Relaxed structures from a DFT study of SiMe3(NMe2) adsorbed on 4H-SiC(0001), with one H on each top Si atom

They can include metastable forms and reference structures, such as a clean host or a free molecule. Learned potentials proposed many of the starting structures, and made any amorphous part.

A slab (C53H39NSi49), relaxed in r2SCAN+rVV10 with the first 36 atoms held:
142
Lattice="10.6518 0 0 -5.3259 9.2248 0 0 0 32" pbc="T T F"
H 0 0 5
H 5.326 0 5
H 2.663 1.537 5
H 7.989 1.537 5
H 0 3.075 5
H 5.326 3.075 5
H -2.663 4.612 5
H 2.663 4.612 5
H 0 6.15 5
H 5.326 6.15 5
H -2.663 7.687 5
H 2.663 7.687 5
C 0 0 6.098
C 5.326 0 6.098
C 2.663 1.537 6.098
C 7.989 1.537 6.098
C 0 3.075 6.098
C 5.326 3.075 6.098
C -2.663 4.612 6.098
C 2.663 4.612 6.098
C 0 6.15 6.098
C 5.326 6.15 6.098
C -2.663 7.687 6.098
C 2.663 7.687 6.098
Si 3.551 0 6.729
Si 8.877 0 6.729
Si 0.888 1.537 6.729
Si 6.213 1.537 6.729
Si -1.775 3.075 6.729
Si 3.551 3.075 6.729
Si 0.888 4.612 6.729
Si 6.213 4.612 6.729
Si -1.775 6.15 6.729
Si 3.551 6.15 6.729
Si -4.438 7.687 6.729
Si 0.888 7.687 6.729
C 3.551 0 8.617
C 8.877 0 8.617
C 0.888 1.538 8.617
C 6.214 1.538 8.617
C -1.775 3.075 8.617
C 3.551 3.075 8.617
C 0.888 4.612 8.617
C 6.214 4.612 8.617
C -1.775 6.15 8.617
C 3.551 6.15 8.617
C -4.438 7.687 8.617
C 0.888 7.687 8.617
Si 0.001 0 9.245
Si 5.326 0 9.246
Si 2.664 1.538 9.246
Si 7.989 1.538 9.246
Si 0.001 3.075 9.246
Si 5.326 3.075 9.246
Si -2.663 4.612 9.246
Si 2.663 4.613 9.246
Si 0.001 6.15 9.246
Si 5.326 6.15 9.246
Si -2.663 7.687 9.246
Si 2.663 7.688 9.246
C 0.001 0 11.129
C 5.327 0 11.129
C 2.664 1.538 11.129
C 7.989 1.538 11.13
C 0.001 3.075 11.129
C 5.327 3.075 11.13
C -2.662 4.612 11.13
C 2.664 4.613 11.129
C 0.001 6.15 11.129
C 5.327 6.15 11.13
C -2.663 7.687 11.129
C 2.664 7.688 11.129
Si 1.776 0 11.763
Si 7.102 0 11.764
Si -0.887 1.537 11.764
Si 4.439 1.538 11.764
Si 1.776 3.075 11.763
Si 7.102 3.075 11.765
Si -0.887 4.613 11.764
Si 4.439 4.612 11.765
Si -3.55 6.15 11.764
Si 1.776 6.15 11.764
Si -0.887 7.688 11.763
Si 4.439 7.688 11.763
C 1.776 0.001 13.655
C 7.102 0 13.656
C -0.887 1.537 13.656
C 4.439 1.538 13.657
C 1.776 3.076 13.655
C 7.102 3.075 13.658
C -0.886 4.612 13.656
C 4.439 4.612 13.658
C -3.55 6.15 13.657
C 1.776 6.151 13.656
C -0.887 7.688 13.653
C 4.44 7.688 13.655
Si 0.002 0 14.272
Si 2.663 1.538 14.271
Si 7.99 1.537 14.273
Si 0.001 3.075 14.271
Si 5.327 3.075 14.274
Si -2.661 4.613 14.274
Si 2.662 4.614 14.273
Si 0 6.151 14.277
Si 5.327 6.15 14.273
Si -2.661 7.688 14.271
Si 2.665 7.688 14.27
Si 0.001 9.223 14.273
H 2.66 1.542 15.762
H 7.99 1.536 15.764
H 0.001 3.07 15.762
H 5.327 3.075 15.766
H -2.659 4.612 15.765
H 2.66 4.614 15.765
H -0.012 6.161 15.765
H 5.324 6.152 15.764
H -2.66 7.69 15.759
H 2.671 7.692 15.76
H -5.322 9.223 15.764
H 0.004 9.22 15.763
H -1.847 9.196 17.507
H -3.471 6.313 17.574
H 1.434 6.759 17.628
H 0.232 4.711 17.666
H 0.728 8.235 18.29
H -1.39 4.63 18.358
N -0.507 6.537 18.388
C 0.804 7.156 18.434
C -0.408 5.092 18.472
C -1.879 9.118 18.595
C -3.421 6.46 18.655
H 2.526 0.374 18.935
H 6.362 7.056 18.949
H 4.28 0.474 18.997
H 7.128 5.483 19.133
Si -1.848 7.336 19.156
H 0.029 4.745 19.424
H 1.335 6.971 19.383
C -1.706 7.303 21.027
H -1.68 6.278 21.407
H -0.796 7.804 21.364
H -2.553 7.807 21.5

A slab (C53H39NSi49), relaxed in r2SCAN+rVV10 with the first 36 atoms held:
142
Lattice="10.6518 0 0 -5.3259 9.2248 0 0 0 32" pbc="T T F"
H 0 0 5
H 5.326 0 5
H 2.663 1.537 5
H 7.989 1.537 5
H 0 3.075 5
H 5.326 3.075 5
H -2.663 4.612 5
H 2.663 4.612 5
H 0 6.15 5
H 5.326 6.15 5
H -2.663 7.687 5
H 2.663 7.687 5
C 0 0 6.098
C 5.326 0 6.098
C 2.663 1.537 6.098
C 7.989 1.537 6.098
C 0 3.075 6.098
C 5.326 3.075 6.098
C -2.663 4.612 6.098
C 2.663 4.612 6.098
C 0 6.15 6.098
C 5.326 6.15 6.098
C -2.663 7.687 6.098
C 2.663 7.687 6.098
Si 3.551 0 6.729
Si 8.877 0 6.729
Si 0.888 1.537 6.729
Si 6.213 1.537 6.729
Si -1.775 3.075 6.729
Si 3.551 3.075 6.729
Si 0.888 4.612 6.729
Si 6.213 4.612 6.729
Si -1.775 6.15 6.729
Si 3.551 6.15 6.729
Si -4.438 7.687 6.729
Si 0.888 7.687 6.729
C 3.551 0 8.617
C 8.877 0 8.617
C 0.888 1.537 8.617
C 6.213 1.537 8.617
C -1.775 3.075 8.617
C 3.551 3.075 8.617
C 0.888 4.612 8.617
C 6.214 4.612 8.617
C -1.775 6.15 8.617
C 3.551 6.15 8.617
C -4.438 7.687 8.617
C 0.888 7.687 8.617
Si 0 0 9.246
Si 5.326 0 9.246
Si 2.663 1.537 9.246
Si 7.989 1.537 9.246
Si 0 3.075 9.246
Si 5.326 3.075 9.246
Si -2.663 4.612 9.246
Si 2.663 4.612 9.246
Si 0 6.15 9.246
Si 5.326 6.15 9.246
Si -2.663 7.687 9.246
Si 2.663 7.687 9.246
C 0 0 11.129
C 5.326 0 11.13
C 2.663 1.537 11.129
C 7.989 1.538 11.129
C 0 3.075 11.129
C 5.326 3.075 11.129
C -2.663 4.612 11.129
C 2.663 4.612 11.13
C 0 6.15 11.13
C 5.326 6.15 11.129
C -2.663 7.687 11.129
C 2.663 7.687 11.13
Si 1.775 0 11.763
Si 7.102 0 11.764
Si -0.888 1.538 11.763
Si 4.438 1.537 11.763
Si 1.776 3.075 11.764
Si 7.101 3.075 11.764
Si -0.888 4.612 11.764
Si 4.438 4.612 11.764
Si -3.551 6.15 11.763
Si 1.775 6.15 11.765
Si -0.887 7.687 11.764
Si 4.438 7.687 11.764
C 1.775 0 13.655
C 7.102 0 13.657
C -0.888 1.538 13.656
C 4.437 1.537 13.655
C 1.776 3.075 13.656
C 7.101 3.075 13.656
C -0.888 4.612 13.656
C 4.438 4.612 13.656
C -3.551 6.15 13.653
C 1.775 6.15 13.658
C -0.887 7.687 13.657
C 4.438 7.687 13.657
Si -0.001 0.001 14.271
Si 5.326 0 14.272
Si 2.663 1.536 14.273
Si 7.988 1.539 14.273
Si 0 3.075 14.271
Si 5.325 3.074 14.271
Si -2.664 4.614 14.277
Si 2.663 4.612 14.273
Si -0.001 6.149 14.274
Si 5.327 6.149 14.273
Si -2.664 7.686 14.271
Si 2.663 7.687 14.274
H -0.002 0.005 15.762
H 5.327 0.005 15.763
H 2.663 1.533 15.764
H 7.989 1.542 15.765
H 0.004 3.072 15.762
H 5.32 3.071 15.761
H -2.665 4.629 15.765
H 2.663 4.612 15.764
H 0 6.145 15.765
H 5.329 6.147 15.764
H -2.666 7.686 15.759
H 2.663 7.687 15.765
H -0.997 7.727 17.514
H -4.33 7.781 17.536
H -1.529 3.724 17.672
H 6.74 3.766 17.668
H -0.607 5.07 18.346
H 5.863 5.141 18.341
N -2.695 5.309 18.399
C -1.512 4.473 18.474
C 6.746 4.514 18.47
C -4.197 7.812 18.619
C -1.119 7.769 18.598
H -1.172 8.823 18.884
H -4.115 8.863 18.912
Si -2.667 6.879 19.15
H -0.217 7.356 19.054
H 5.547 7.419 19.08
H -1.432 3.925 19.427
H 6.645 3.967 19.423
C -2.656 6.765 21.023
H -3.544 6.248 21.395
H -1.78 6.221 21.384
H -2.638 7.757 21.483

A slab (C53H39NSi49), relaxed in r2SCAN+rVV10 with the first 36 atoms held:
142
Lattice="10.6518 0 0 -5.3259 9.2248 0 0 0 32" pbc="T T F"
H 0 0 5
H 5.326 0 5
H 2.663 1.537 5
H 7.989 1.537 5
H 0 3.075 5
H 5.326 3.075 5
H -2.663 4.612 5
H 2.663 4.612 5
H 0 6.15 5
H 5.326 6.15 5
H -2.663 7.687 5
H 2.663 7.687 5
C 0 0 6.098
C 5.326 0 6.098
C 2.663 1.537 6.098
C 7.989 1.537 6.098
C 0 3.075 6.098
C 5.326 3.075 6.098
C -2.663 4.612 6.098
C 2.663 4.612 6.098
C 0 6.15 6.098
C 5.326 6.15 6.098
C -2.663 7.687 6.098
C 2.663 7.687 6.098
Si 3.551 0 6.729
Si 8.877 0 6.729
Si 0.888 1.537 6.729
Si 6.213 1.537 6.729
Si -1.775 3.075 6.729
Si 3.551 3.075 6.729
Si 0.888 4.612 6.729
Si 6.213 4.612 6.729
Si -1.775 6.15 6.729
Si 3.551 6.15 6.729
Si -4.438 7.687 6.729
Si 0.888 7.687 6.729
C 3.551 0 8.617
C 8.877 0 8.617
C 0.888 1.537 8.617
C 6.214 1.537 8.617
C -1.775 3.075 8.617
C 3.551 3.075 8.617
C 0.888 4.612 8.617
C 6.214 4.612 8.617
C -1.775 6.15 8.617
C 3.551 6.15 8.617
C -4.438 7.687 8.617
C 0.888 7.687 8.617
Si 0 0 9.246
Si 5.326 0 9.246
Si 2.663 1.537 9.246
Si 7.989 1.537 9.246
Si 0 3.075 9.246
Si 5.326 3.075 9.246
Si -2.663 4.612 9.246
Si 2.663 4.612 9.246
Si 0 6.149 9.246
Si 5.326 6.149 9.246
Si -2.663 7.687 9.246
Si 2.663 7.687 9.246
C 0.001 -0.001 11.129
C 5.327 0 11.13
C 2.664 1.537 11.13
C 7.989 1.537 11.129
C 0.001 3.075 11.129
C 5.327 3.074 11.13
C -2.663 4.612 11.129
C 2.664 4.612 11.129
C 0.001 6.149 11.129
C 5.326 6.149 11.129
C -2.662 7.687 11.129
C 2.663 7.687 11.129
Si 1.776 0 11.764
Si 7.102 0 11.764
Si -0.887 1.537 11.763
Si 4.439 1.537 11.764
Si 1.776 3.075 11.764
Si 7.102 3.074 11.764
Si -0.887 4.612 11.764
Si 4.439 4.612 11.764
Si -3.55 6.149 11.763
Si 1.776 6.149 11.764
Si -0.887 7.687 11.764
Si 4.439 7.687 11.763
C 1.777 0 13.657
C 7.102 0 13.657
C -0.887 1.537 13.654
C 4.439 1.537 13.657
C 1.776 3.075 13.656
C 7.103 3.074 13.657
C -0.887 4.611 13.656
C 4.44 4.612 13.657
C -3.551 6.149 13.654
C 1.776 6.149 13.656
C -0.886 7.686 13.657
C 4.439 7.687 13.655
Si 0 0 14.272
Si 5.327 -0.001 14.274
Si 2.663 1.538 14.274
Si 7.992 1.536 14.274
Si 0 3.073 14.277
Si 5.327 3.074 14.273
Si -2.662 4.613 14.271
Si 2.664 4.612 14.272
Si 0.001 6.148 14.273
Si 5.327 6.15 14.272
Si -2.662 7.686 14.271
Si 2.664 7.687 14.272
H 5.326 0 15.765
H 10.65 0.001 15.76
H 2.665 1.542 15.765
H 7.994 1.535 15.765
H 0.001 3.061 15.764
H 5.327 3.074 15.764
H -2.666 4.617 15.761
H 2.668 4.614 15.762
H 0.001 6.146 15.765
H 5.328 6.153 15.764
H -2.659 7.678 15.761
H 2.663 7.685 15.763
H -3.558 9.106 17.479
H -1.304 3.768 17.689
H 1.071 3.996 17.682
H 3.836 8.955 17.683
N 0.034 2.323 18.412
H 8.585 2.322 18.352
H 2.096 2.73 18.361
C -1.238 3.018 18.487
C 1.146 3.253 18.485
C -3.565 9.178 18.568
C 4.031 8.96 18.758
H 2.666 0.482 18.875
H -3.496 8.163 18.969
H 4.199 7.925 19.067
Si 0.199 0.773 19.186
H 8.452 0.08 19.262
H -1.385 3.549 19.442
H 1.181 3.807 19.438
C 0.314 0.933 21.052
H 1.173 1.541 21.347
H -0.581 1.401 21.47
H -4.899 9.18 21.529
